Relaxed structures: amorphous SiO2/HfO2 with an oxide layer of 50% B and 50% Sn

Each slab has the added oxide between SiO2 below and HfO2 above. Learned potentials melted, quenched and relaxed it. DFT then relaxed only its middle, for up to 12 steps.

A slab (B4Hf24O110Si24Sn4), relaxed in r2SCAN:
166
Lattice="10.5 0 0 0 10.5 0 0 0 29" pbc="T T F"
O 3.696 0.195 5.232
O 1.957 2.213 5.27
O 0.95 10.071 5.319
O 6.264 9.827 5.432
O 7.103 7.134 5.606
O 8.821 9.131 5.615
Si 2.177 0.62 5.692
O 6.562 4.452 5.7
O 9.173 5.46 5.696
O 1.336 4.87 5.786
O 0.394 7.495 5.947
O 3.919 3.954 6.045
Si 5.102 0.3 6.089
Si 2.313 3.588 6.136
Si 7.601 5.665 6.143
Si 7.304 8.705 6.06
Si 10.387 9.056 6.103
O 5.554 1.892 6.208
Si 0.138 5.901 6.297
Si 5.445 3.518 6.503
O 2.238 0.575 7.301
O 10.259 9.547 7.646
O 4.855 10.169 7.573
O 2.057 3.175 7.684
O 6.982 8.707 7.674
O 7.612 5.646 7.765
O 0.058 5.784 7.911
O 5.776 3.847 8.092
Si 1.889 1.726 8.368
Si 5.565 8.991 8.438
O 4.657 7.613 8.478
O 2.304 6.1 8.631
O 0.335 1.472 8.764
Si 6.919 4.729 8.896
Si 10.296 10.442 8.974
Si 0.847 5.608 9.278
Si 3.528 6.845 9.4
O 3.017 1.79 9.547
O 8.126 3.787 9.463
O 8.817 0.169 9.627
O 0.256 4.19 9.931
O 5.749 9.413 10.009
O 0.714 9.652 10.031
O 3.993 5.516 10.191
O 6.486 5.57 10.189
O 0.639 6.626 10.519
O 5.205 3.288 10.627
Si 9.29 3.779 10.6
O 2.957 7.82 10.572
Si 3.988 2.215 10.768
Si 5.24 4.892 10.945
Si 8.66 0.721 11.163
O 9.212 2.262 11.22
O 4.613 0.871 11.38
Si 1.748 7.241 11.538
Si 5.702 10.18 11.451
Si 0.669 9.848 11.648
O 7.155 0.397 11.682
O 9.041 4.885 11.782
O 1.816 0.436 11.925
O 3.085 3.003 11.907
O 9.69 10.344 12.072
O 1.064 8.457 12.348
O 5.199 5.292 12.496
O 2.275 6.166 12.595
O 5.215 9.252 12.732
B 8.357 4.989 12.976
Sn 2.01 1.866 13.166
Sn 3.496 4.869 13.348
O 7.685 3.87 13.382
O 8.382 6.171 13.712
O 2.105 3.638 14.142
O 0.359 1.639 14.184
Si 5.285 8.869 14.338
O 6.701 8.139 14.488
O 3.283 1.172 14.584
O 4.79 3.549 14.567
Si 7.555 6.834 14.979
Sn 6.718 3.821 15.078
O 4.172 7.906 15.137
O 5.181 10.284 15.174
O 3.26 5.458 15.3
B 4.364 0.845 15.363
B 0.617 1.373 15.466
O 6.495 5.71 15.496
Sn 3.154 3.238 15.809
O 0.209 0.117 15.902
Si 3.223 6.889 16.044
O 7.941 2.777 16.169
O 8.425 7.341 16.235
O 1.353 2.193 16.338
O 1.763 7.476 16.339
O 4.561 1.768 16.405
B 10.237 10.413 17.122
O 3.707 6.431 17.615
O 10.129 9.19 17.741
O 3.049 3.726 17.771
O 9.954 1.002 17.956
O 6.38 3.732 18.041
O 6.576 8.99 18.04
Hf 8.148 2.612 18.149
O 6.577 1.218 18.214
O 10.049 3.584 18.164
O 6.566 6.485 18.221
Hf 8.241 7.638 18.198
Hf 1.27 7.857 18.244
O 3.18 8.865 18.204
O 10.107 6.592 18.301
O 3.002 1.259 18.42
Hf 4.853 2.358 18.478
Hf 1.281 2.525 18.468
Hf 4.974 7.863 18.532
Hf 3.134 5.188 19.5
Hf 6.519 5.078 19.634
Hf 9.989 5.072 19.612
Hf 6.674 10.338 19.65
O 8.227 3.972 19.744
O 8.409 9.146 19.743
Hf 3.103 10.262 19.695
O 4.692 3.943 19.846
O 1.429 4.085 19.77
O 1.241 9.306 19.761
Hf 9.994 10.374 19.751
O 1.659 6.632 19.878
O 4.915 9.236 20.008
O 4.884 1.215 20.135
O 8.372 1.244 20.074
O 1.088 1.351 20.11
O 8.305 6.447 20.076
O 4.761 6.516 20.081
O 3.072 0.117 21.756
O 6.576 0.117 21.757
O 10.075 0.117 21.758
O 3.079 5.368 21.757
O 6.581 5.367 21.753
O 10.076 5.366 21.755
O 6.578 7.895 21.948
O 3.08 2.645 21.957
O 6.582 2.646 21.954
O 10.079 2.645 21.955
O 3.079 7.896 21.951
O 10.079 7.895 21.951
Hf 1.328 1.533 22.242
Hf 4.832 1.535 22.241
Hf 8.329 1.532 22.243
Hf 1.329 6.784 22.238
Hf 4.828 6.783 22.236
Hf 8.329 6.783 22.236
Hf 3.08 4.119 23.343
Hf 6.582 4.122 23.341
Hf 10.079 4.119 23.343
Hf 3.078 9.37 23.341
Hf 6.577 9.368 23.34
Hf 10.077 9.369 23.341
O 1.326 0.165 23.715
O 4.826 0.166 23.713
O 8.327 0.166 23.718
O 1.33 5.414 23.711
O 4.832 5.415 23.71
O 8.329 5.418 23.714
O 1.328 2.973 23.77
O 4.833 2.975 23.767
O 8.33 2.976 23.767
O 1.328 8.224 23.763
O 4.829 8.223 23.764
O 8.326 8.225 23.76

A slab (B4Hf24O110Si24Sn4), relaxed in r2SCAN:
166
Lattice="10.5 0 0 0 10.5 0 0 0 29" pbc="T T F"
O 8.274 3.358 5.214
O 6.327 1.685 5.296
O 5.627 4.313 5.53
O 10.084 5.055 5.624
O 4.597 10.316 5.656
O 1.891 0.118 5.755
Si 6.782 3.162 5.786
O 0.167 2.249 5.929
Si 9.652 3.538 6.07
O 1.067 7.062 6.076
O 9.02 7.674 6.096
O 9.786 10.264 6.055
Si 5.993 0.391 6.223
O 7.184 9.766 6.158
O 3.271 8.268 6.295
O 3.303 5.57 6.371
Si 10.114 6.482 6.434
Si 3.222 9.884 6.376
Si 0.534 0.724 6.458
Si 8.67 9.215 6.586
Si 4.653 4.762 6.795
Si 2.508 6.942 6.788
O 6.888 3.154 7.414
O 4.352 3.371 7.632
O 5.704 0.952 7.747
O 9.363 3.619 7.653
O 5.41 5.811 7.761
O 3.261 10.345 7.928
O 9.987 6.098 8.026
O 0.81 0.624 8.088
Si 5.638 2.513 8.221
O 8.748 9.251 8.208
O 2.224 7.022 8.38
Si 9.175 4.836 8.692
O 6.569 7.898 8.706
Si 2.168 0.381 8.977
O 7.698 5.417 8.956
Si 6.348 6.304 8.961
Si 7.733 8.877 9.435
O 2.652 1.871 9.491
O 2.979 4.743 9.706
O 5.832 2.712 9.772
Si 2.32 6.268 9.827
O 6.857 10.122 10.019
O 9.587 4.189 10.087
O 1.81 9.766 10.061
Si 2.708 3.235 10.382
O 5.78 6.084 10.478
O 0.902 5.952 10.557
O 3.034 7.434 10.723
O 4.25 9.824 10.69
O 8.597 8.352 10.77
Si 2.873 9.018 11.031
Si 0.241 4.562 11.115
O 1.311 3.364 11.164
Si 5.728 10.223 11.174
Si 5.438 2.688 11.331
O 3.86 2.955 11.476
O 5.802 1.203 11.86
Si 5.761 5.504 11.988
O 6.19 3.92 12.054
O 10.485 9.646 12.243
Si 9.297 8.566 12.259
O 6.027 9.141 12.325
O 4.261 5.686 12.528
O 2.339 9.297 12.527
O 10.099 4.743 12.567
O 6.781 6.293 13.001
O 9.926 7.251 12.97
B 1.151 9.882 12.984
O 1.776 5.856 13.364
O 8.163 9.091 13.37
B 6.787 9.241 13.428
Si 0.173 5.926 13.512
Si 3.321 5.745 13.84
O 1.164 0.172 14.07
B 6.873 6.198 14.361
O 3.703 7.111 14.641
O 3.518 4.381 14.687
O 6.264 9.508 14.651
O 10.178 5.488 15.007
O 6.282 5.209 15.137
O 7.595 7.069 15.14
O 1.514 8.006 15.127
B 2.869 8.107 15.079
O 3.359 9.337 15.539
O 6.047 2.018 15.788
Sn 4.961 3.675 15.836
Hf 8.012 9.086 15.942
Sn 1.185 9.878 15.909
O 9.701 9.893 15.912
Hf 5.009 0.013 16.083
O 3.67 1.513 16.223
Sn 0.208 4.854 16.718
O 7.049 0.08 16.826
Hf 6.992 6.128 17.019
O 5.485 7.337 17.041
O 1.288 1.007 17.24
O 6.37 4.119 17.409
O 3.827 4.074 17.455
O 8.385 7.853 17.504
O 9.011 5.395 17.599
O 8.838 2.784 17.695
O 1.262 6.169 17.709
O 1.085 8.872 17.739
Hf 6.966 1.96 17.779
O 1.171 3.522 17.864
O 4.767 9.751 17.907
Hf 3.026 2.17 17.967
Hf 10.195 7.48 18.398
Sn 10.369 1.867 18.461
O 5.04 2.122 18.588
Hf 4.915 7.633 18.941
O 6.374 6.003 19.08
Hf 5.082 4.313 19.229
O 3.085 0.751 19.413
O 7.025 0.813 19.364
O 3.639 5.951 19.423
Hf 8.667 4.534 19.543
Hf 1.837 5.082 19.545
Hf 1.64 9.806 19.493
Hf 5.237 0.121 19.677
O 10.305 5.862 19.747
O 0.095 0.558 19.776
O 10.161 3.297 19.943
O 3.093 3.468 19.851
O 6.925 3.495 19.893
O 3.312 8.598 19.936
O 6.241 8.696 19.879
O 0.018 8.465 19.986
O 1.532 4.575 21.596
O 5.033 4.579 21.597
O 8.524 4.579 21.598
O 1.532 9.823 21.591
O 5.033 9.827 21.593
O 8.523 9.828 21.593
O 1.535 2.048 21.787
O 5.037 2.05 21.793
O 8.534 2.052 21.79
O 1.534 7.297 21.789
O 5.035 7.3 21.793
O 8.533 7.3 21.791
Hf 3.285 3.164 22.078
Hf 6.784 3.168 22.081
Hf 10.285 3.163 22.079
Hf 3.286 8.413 22.076
Hf 6.784 8.417 22.078
Hf 10.285 8.412 22.075
Hf 1.535 0.576 23.174
Hf 5.035 0.578 23.178
Hf 8.534 0.579 23.177
Hf 1.535 5.827 23.179
Hf 5.035 5.828 23.182
Hf 8.533 5.829 23.182
O 10.283 4.533 23.55
O 3.284 9.782 23.547
O 10.282 9.782 23.544
O 3.284 1.723 23.604
O 6.786 1.725 23.605
O 10.286 1.724 23.603
O 3.284 4.533 23.552
O 6.782 4.535 23.56
O 3.284 6.975 23.606
O 6.786 6.976 23.607
O 10.285 6.975 23.604
O 6.783 9.784 23.554

A slab (B4Hf24O110Si24Sn4), relaxed in r2SCAN:
166
Lattice="10.5 0 0 0 10.5 0 0 0 29" pbc="T T F"
O 10.432 10.447 5.055
O 2.629 0.649 5.155
O 0.204 5.222 5.153
O 7.85 9.579 5.178
O 0.784 2.546 5.333
O 2.8 4.302 5.272
O 8.093 5.905 5.344
O 5.471 4.987 5.384
O 6.049 7.687 5.537
O 9.876 7.841 5.506
Si 1.084 0.961 5.636
O 5.212 10.276 5.552
Si 1.238 4.073 5.734
Si 9.383 9.387 5.748
O 4.524 2.376 5.868
Si 6.55 6.152 5.851
Si 9.622 6.257 5.853
Si 6.425 9.243 5.936
Si 4.026 0.804 6.024
Si 4.257 4.004 5.967
O 1.032 0.646 7.224
O 1.184 4.244 7.346
O 6.723 6.075 7.445
O 9.28 9.691 7.353
O 4.113 4.438 7.525
O 9.85 6.064 7.472
O 6.734 9.429 7.538
O 3.598 0.367 7.557
Si 2.177 0.593 8.346
Si 8.024 10.09 8.301
O 7.815 1.216 8.392
Si 0.467 5.274 8.366
O 5.628 2.714 8.671
O 1.547 6.305 8.918
O 2.003 2.056 9.046
O 7.982 3.692 8.979
Si 4.718 4.01 8.956
Si 6.475 6.377 9.013
Si 7.092 2.372 9.253
O 5.619 5.157 9.615
O 7.973 6.299 9.633
O 5.674 7.665 9.562
O 2.156 10.054 9.571
O 10.191 4.707 9.657
O 8.53 9.482 9.782
Si 8.599 4.842 9.9
O 3.635 3.736 10.1
Si 1.556 7.006 10.383
O 3.089 7.499 10.406
Si 2.529 2.639 10.453
O 0.283 8.021 10.475
Si 4.59 8.004 10.733
O 4.534 9.636 10.737
O 6.943 2.037 10.81
Si 3.054 10.271 10.931
Si 9.484 8.891 11.021
O 3.133 1.362 11.26
O 1.401 3.421 11.293
O 8.337 4.538 11.449
O 1.375 5.834 11.51
B 0.892 4.6 11.725
O 10.125 10.105 11.927
O 8.625 7.93 12.02
O 2.376 9.419 12.088
O 4.948 7.413 12.196
B 8.996 4.167 12.563
O 5.002 4.768 12.624
Sn 7.118 2.105 12.72
O 10.354 4.434 12.706
O 7.466 0.236 12.955
Si 5.359 6.229 13.218
O 10.428 1.864 13.255
Si 10.452 0.281 13.38
O 8.308 3.472 13.496
O 6.931 6.39 13.486
Si 8.148 7.477 13.528
Si 2.223 9.117 13.663
O 2.541 2.88 13.931
O 1.402 7.774 13.882
O 5.63 2.387 13.984
Hf 4.164 3.844 14.191
B 7.814 10.14 14.18
O 1.331 10.376 14.157
O 9.323 6.718 14.334
O 7.518 8.758 14.292
O 3.661 8.925 14.327
Sn 0.682 3.272 14.47
O 9.341 10.26 14.466
O 4.487 5.979 14.69
O 1.346 5.08 14.947
O 7.355 0.367 15.403
Hf 0.532 6.824 15.357
B 4.47 9.336 15.352
O 4.615 0.154 15.554
O 9.851 3.12 15.886
Hf 5.815 1.593 15.971
O 4.735 3.444 16.073
O 5.082 8.396 16.132
O 9.924 8.39 16.406
Sn 4.008 6.776 16.608
Hf 8.938 10.117 16.569
O 2.197 7.725 16.721
O 2.067 2.13 17.224
O 7.387 2.236 17.249
O 10.47 5.8 17.341
O 2.951 5.143 17.421
Hf 8.902 3.692 17.484
O 7.913 5.445 17.508
O 7.701 8.898 17.603
O 9.977 0.743 17.817
Sn 3.64 3.216 17.764
O 4.908 1.529 17.86
Hf 9.07 7.292 17.958
O 5.391 6.674 18.11
O 4.092 8.987 18.549
Hf 2.069 8.657 18.591
Hf 0.938 1.715 18.767
O 10.42 3.554 18.765
Hf 1.299 5.247 18.801
Hf 5.988 8.679 18.823
O 0.079 7.954 18.938
O 5.152 3.806 18.981
Hf 6.409 2.07 19.101
Hf 6.54 5.285 19.072
O 1.918 0.039 19.432
O 2.36 3.494 19.412
O 7.706 3.585 19.395
O 2.398 6.891 19.415
O 6.972 0.13 19.474
O 7.652 7.093 19.558
O 6.067 8.73 20.89
O 0.923 5.318 20.95
O 6.118 5.555 21.047
O 0.869 1.797 21.083
O 6.222 1.859 21.243
O 3.488 5.362 21.245
O 0.997 8.758 21.247
O 3.41 8.824 21.186
O 3.428 1.706 21.331
Hf 7.414 0.019 21.479
Hf 2.588 3.57 21.473
O 8.683 5.063 21.535
Hf 2.381 7.025 21.492
Hf 2.299 0.021 21.556
Hf 7.624 6.889 21.663
O 8.659 8.915 21.706
O 8.733 1.431 22.131
Hf 7.535 3.368 22.621
Hf 4.898 8.797 22.6
Hf 10.262 5.248 22.719
Hf 5.017 5.498 22.754
Hf 10.32 8.59 22.757
Hf 4.95 1.611 22.853
Hf 10.495 1.911 22.852
O 4.174 3.575 22.924
O 1.258 3.574 22.999
O 6.246 7.327 23.037
O 6.193 10.334 23.049
O 1.067 7 23.061
O 3.754 7.115 23.09
O 9.127 6.94 23.18
O 0.666 10.485 23.205
O 3.643 10.457 23.162
O 6.706 4.853 23.541
O 9.345 3.52 23.561
O 6.475 2.301 23.861

A slab (B4Hf24O110Si24Sn4), relaxed in r2SCAN:
166
Lattice="10.5 0 0 0 10.5 0 0 0 29" pbc="T T F"
O 8.019 7.15 5.206
O 6.321 9.27 5.312
O 5.318 6.712 5.458
O 4.869 4.063 5.599
O 8.17 0.663 5.662
O 5.598 1.404 5.833
Si 6.573 7.713 5.784
O 0.346 6.641 5.853
O 3.066 2.214 6.011
Si 6.651 0.181 6.098
O 2.818 5.676 6.105
O 0.367 1.914 6.25
Si 4.449 5.534 6.199
Si 9.285 6.987 6.245
Si 4.62 2.615 6.331
O 8.524 3.012 6.431
Si 9.27 1.555 6.527
O 1.88 10.378 6.577
Si 1.857 1.486 6.809
Si 1.638 6.504 6.855
O 9.398 8.479 6.897
O 8.886 5.684 7.127
O 2.342 7.92 7.175
O 6.735 7.722 7.404
Si 8.494 4.187 7.543
O 6.513 10.289 7.696
O 9.37 0.597 7.85
O 4.791 5.529 7.794
Si 1.972 9.331 7.81
O 4.869 2.918 7.933
O 7.057 4.287 8.244
Si 9.541 9.507 8.153
O 1.124 5.967 8.322
O 2.27 1.735 8.396
Si 6.81 8.898 8.514
O 9.59 3.572 8.571
Si 5.484 4.293 8.588
O 0.569 9.319 8.646
O 3.149 9.835 8.802
O 8.33 9.023 9.114
Si 2.707 0.715 9.607
O 5.808 8.636 9.719
Si 1.024 5.71 9.878
Si 10.152 3.911 10.045
O 1.298 4.078 10.03
O 5.287 4.495 10.183
O 9.92 5.53 10.279
O 1.4 0.448 10.512
O 3.901 1.149 10.628
O 1.882 6.673 10.812
O 8.81 0.167 11.27
O 9.781 2.939 11.275
Si 5.724 8.388 11.316
O 5.497 6.821 11.549
Sn 10.463 1.053 11.605
Si 5.083 5.257 11.602
Si 4.619 0.462 11.916
O 6.201 0.844 11.916
O 4.508 9.338 11.854
O 7.084 8.899 12.043
O 3.552 5.151 12.087
Si 2.247 6.096 12.316
Si 7.543 10.449 12.29
O 6.005 4.568 12.763
O 0.995 5.229 12.832
O 0.986 1.72 13.098
O 2.569 7.341 13.254
O 3.97 0.975 13.363
Hf 0.276 3.498 13.502
O 8.062 0.362 13.736
O 9.025 3.057 14.135
O 2.262 9.922 14.087
B 3.076 0.443 14.314
Si 5.819 4.485 14.372
O 6.075 8.263 14.647
O 4.311 3.983 14.785
B 6.83 7.158 14.894
Sn 1.987 8.146 14.913
O 6.614 3.2 15.082
O 6.23 5.905 15.054
O 8.18 7.232 15.089
Hf 8.236 1.67 15.244
O 1.067 3.762 15.271
O 0.11 8.274 15.476
O 3.302 0.948 15.616
Sn 4.859 2.243 15.596
O 6.122 0.641 15.673
O 2.168 6.23 15.822
O 9.762 0.645 15.978
Si 1.042 5.076 16.14
Si 9.454 7.325 16.081
Sn 5.226 9.336 16.06
O 10.116 5.824 16.197
O 3.486 8.258 16.245
O 8.695 2.559 17.261
O 4.446 2.569 17.527
O 8.814 7.891 17.511
O 5.83 8.064 17.496
O 1.717 4.714 17.6
Hf 3.084 6.349 17.719
Hf 10.137 1.083 17.807
O 1.367 2.168 17.765
O 8.152 5.168 17.784
O 4.861 5.35 17.79
O 1.461 10.125 17.762
O 4.658 10.284 17.784
Hf 3.018 1.021 18.08
Hf 6.655 6.274 18.184
O 8.126 0.252 18.285
O 1.149 7.03 18.408
Hf 8.34 3.588 18.946
B 7.122 0.856 18.998
O 6.788 2.167 19.148
O 3.369 7.792 19.105
Hf 4.713 3.746 19.222
Hf 1.389 3.564 19.278
B 0.157 6.57 19.256
Hf 1.438 8.93 19.312
Hf 4.987 8.944 19.269
Hf 8.479 8.861 19.274
O 10.062 2.655 19.456
O 3.118 2.434 19.615
O 10.414 5.276 19.631
O 10.185 10.181 19.637
O 6.514 4.822 19.711
O 3.129 5.02 19.664
O 6.804 7.683 19.671
O 3.11 10.233 19.776
O 6.519 10.362 19.783
O 10.054 7.64 19.867
O 1.382 3.853 21.407
O 4.878 3.854 21.41
O 8.387 3.857 21.41
O 1.377 9.104 21.402
O 4.887 9.105 21.403
O 8.382 9.106 21.403
O 1.386 1.132 21.591
O 4.881 1.133 21.596
O 8.383 1.132 21.596
O 1.383 6.378 21.6
O 4.882 6.38 21.598
O 8.381 6.381 21.598
Hf 3.132 0.015 21.881
Hf 6.632 0.015 21.884
Hf 10.134 0.013 21.883
Hf 3.132 5.261 21.893
Hf 6.631 5.265 21.89
Hf 10.132 5.262 21.893
Hf 1.385 2.597 22.989
Hf 4.881 2.597 22.991
Hf 8.385 2.598 22.989
Hf 1.382 7.848 22.987
Hf 4.883 7.849 22.987
Hf 8.382 7.852 22.988
O 3.13 9.139 23.349
O 3.132 1.445 23.416
O 10.136 1.448 23.409
O 6.632 1.451 23.412
O 3.128 3.888 23.366
O 6.633 3.891 23.361
O 10.137 3.89 23.367
O 3.135 6.698 23.419
O 6.631 6.701 23.416
O 10.13 6.7 23.415
O 6.634 9.144 23.359
O 10.131 9.142 23.358

A slab (B4Hf24O110Si24Sn4), relaxed in r2SCAN:
166
Lattice="10.5 0 0 0 10.5 0 0 0 29" pbc="T T F"
O 5.676 0.878 5.133
O 5.989 3.707 5.265
O 4.788 8.552 5.349
O 7.83 5.786 5.541
O 5.156 6.067 5.896
Si 5.959 2.256 6.015
Si 6.423 5.077 6.041
O -0.001 6.681 5.988
O 2.629 6.923 6.027
Si 5.198 10.013 5.952
Si 4.192 7.309 6.255
O 2.158 2.069 6.41
O 1.403 4.589 6.405
Si 8.938 6.659 6.395
O 8.448 8.192 6.388
O 8.978 0.225 6.623
O 7.445 2.252 6.638
O 3.774 10.405 6.621
Si 1.363 6.176 6.728
O 10.113 2.678 6.931
O 6.44 9.789 6.973
O 4.737 2.256 7.115
Si 1.163 3.161 7.091
Si 3.377 1.341 7.205
Si 8.837 1.728 7.236
Si 8.029 9.513 7.181
O 6.666 4.734 7.635
O 8.926 6.031 7.906
O 4.245 7.67 7.853
O 1.363 6.406 8.356
O 6.693 7.176 8.476
O 1.645 3.34 8.647
Si 7.486 5.762 8.589
O 2.813 1.052 8.702
O 8.643 1.626 8.843
O 8.263 9.516 8.791
Si 5.213 7.354 9.093
O 0.191 10.422 9.537
Si 9.082 0.206 9.567
Si 2.476 2.365 9.655
O 4.785 5.88 9.699
Si 1.021 6.117 9.917
O 7.717 5.079 10.035
O 3.691 3.334 10.125
O 10.336 5.034 10.224
O 5.06 8.503 10.231
O 2.771 9.736 10.508
Si 3.833 4.908 10.601
O 2.352 5.545 10.624
O 0.582 7.514 10.605
Si 1.349 0.002 10.709
O 1.687 1.618 10.878
Si 8.967 4.535 10.907
O 8.58 0.522 11.069
O 9.085 2.895 11.119
Si 4.222 9.508 11.216
B 8.242 1.805 11.404
O 5.031 0.41 11.468
O 7.071 2.073 12.009
O 0.675 9.764 11.991
O 4.45 4.86 12.076
Si 0.538 8.133 12.117
O 8.777 4.985 12.47
Si 5.786 1.276 12.636
O 3.961 8.923 12.693
O 1.776 7.516 12.944
O 9.675 7.719 12.857
O 4.932 2.52 13.187
O 6.835 8.296 13.382
Si 4.731 4.103 13.48
O 9.356 1.628 13.69
Sn 9.558 3.585 13.665
Si 3.079 8.058 13.755
O 6.192 0.354 13.892
O 0.479 5.078 13.967
O 5.957 4.898 14.201
O 3.926 6.773 14.211
O 3.424 4.056 14.441
Sn 9.551 6.527 14.391
B 10.477 1.393 14.482
Sn 5.905 6.879 14.495
Si 6.568 9.42 14.557
O 0.694 2.576 14.706
O 0.304 0.239 15.03
O 2.47 8.961 14.965
O 8.844 4.589 15.189
Hf 1.794 4.203 15.346
O 7.819 6.866 15.404
O 5.428 8.634 15.426
O 7.748 9.709 15.687
O 10.301 7.867 15.752
O 1.721 5.986 16.219
Hf 1.07 9.402 16.205
O 7.461 2.374 16.437
Sn 8.068 4.191 16.993
Hf 8.597 7.901 17.076
Hf 7.688 0.63 17.182
O 2.148 3.179 17.159
B 2.32 6.616 17.221
O 2.088 0.623 17.497
O 9.574 9.871 17.46
O 2.166 7.958 17.607
B 2.38 1.957 17.742
O 9.009 5.898 17.705
O 9.719 3.355 17.808
O 6.409 4.814 17.841
O 6.824 7.921 17.906
O 6.08 0.044 18.132
O 3.106 5.891 18.12
O 9.666 7.921 18.936
O 8.505 1.065 19.027
O 2.956 2.175 19.02
Hf 2.536 4.314 19.302
Hf 6.026 8.983 19.297
Hf 9.645 9.888 19.533
Hf 9.598 2.646 19.577
Hf 6.054 5.539 19.62
Hf 2.713 7.546 19.604
Hf 2.377 0.349 19.735
Hf 9.491 6.094 19.678
O 4.766 7.131 19.69
O 0.499 1.031 19.789
O 1.236 6.22 19.75
O 3.927 9.441 19.915
O 8.125 3.945 20.114
O 4.339 4.261 20.107
O 7.657 6.568 20.14
O 1.206 9.118 20.052
O 0.798 3.734 20.15
O 7.805 9.314 20.192
O 2.61 0.023 21.771
O 6.11 0.026 21.772
O 9.603 0.028 21.773
O 2.611 5.273 21.77
O 6.109 5.276 21.77
O 9.602 5.277 21.771
O 2.615 2.747 21.963
O 6.115 2.749 21.968
O 9.614 2.751 21.968
O 2.616 7.997 21.964
O 6.116 8 21.968
O 9.613 8.002 21.968
Hf 0.865 3.863 22.255
Hf 4.365 3.864 22.255
Hf 7.863 3.867 22.258
Hf 0.865 9.114 22.255
Hf 4.366 9.114 22.256
Hf 7.863 9.117 22.259
Hf 2.615 1.278 23.355
Hf 6.115 1.279 23.358
Hf 9.614 1.281 23.357
Hf 2.615 6.527 23.353
Hf 6.115 6.527 23.357
Hf 9.614 6.53 23.356
O 0.861 5.234 23.723
O 4.364 5.233 23.726
O 7.86 5.237 23.73
O 0.861 10.484 23.725
O 4.365 10.484 23.727
O 7.86 10.488 23.732
O 0.867 2.425 23.781
O 4.363 2.426 23.782
O 7.866 2.429 23.783
O 0.867 7.675 23.781
O 4.364 7.675 23.782
O 7.866 7.678 23.784
